Relaxed structures: I-42d ZnGeP2(110) on P21/m ZrSe3(001)

1 cell of ZnGeP2(110) on 2 of ZrSe3(001), with [1-11] along [1-10]; the film is strained by +1.4% and −2.1% in the plane and −0.1% along its normal. The learned potential PET-MAD placed the film on the substrate, for up to three pairs of terminations. DFT then relaxed up to 6 Å on each side of the interface, with the rest of the substrate held and the rest of the film rigid, and the same atoms of each slab alone.

The strained slab of I-42d ZnGeP2(110) alone (12 Ge, 24 P and 12 Zn atoms), relaxed in r2SCAN+rVV10:
48
Lattice="3.761 5.4177 0 -3.761 5.4177 0 0 0 35.84" pbc="T T F"
P 0.953 3.007 7.02
P 1.016 8.403 7.293
Ge -0.798 4.098 7.792
Zn 2.794 4.149 7.774
Zn 0.946 1.883 9.164
P -0.95 5.864 9.257
P 2.858 5.864 9.319
Ge 0.955 7.189 9.269
P 0.987 3.144 11.196
Zn -0.927 4.506 11.218
Ge 2.866 4.511 11.22
P 0.958 8.535 11.19
Ge 0.969 1.806 13.125
P -0.921 5.858 13.137
P 2.861 5.854 13.11
Zn 0.972 7.228 13.124
P 0.961 3.149 15.03
Ge -0.909 4.515 15.04
Zn 2.852 4.517 15.043
P 0.981 8.564 15.057
P -0.9 5.854 16.947
Zn 0.972 1.81 16.961
P 2.84 5.858 16.974
Ge 0.969 7.224 16.962
P 0.982 3.146 18.894
Zn -0.909 4.517 18.88
Ge 2.852 4.515 18.877
P 0.961 8.566 18.867
Ge 0.969 1.806 20.799
P -0.921 5.858 20.811
P 2.861 5.854 20.784
Zn 0.972 7.228 20.799
P 0.961 3.149 22.704
Ge -0.909 4.515 22.714
Zn 2.852 4.517 22.717
P 0.981 8.564 22.731
Zn 0.96 1.796 24.618
P -0.894 5.848 24.642
P 2.84 5.829 24.645
Ge 0.984 7.221 24.626
P 0.985 8.579 26.519
P 0.945 3.142 26.572
Ge 2.836 4.482 26.577
Zn -0.907 4.58 26.674
Ge -2.693 6.814 28.071
Zn 0.899 6.874 28.081
P 2.886 5.702 28.561
P -0.933 5.712 28.806
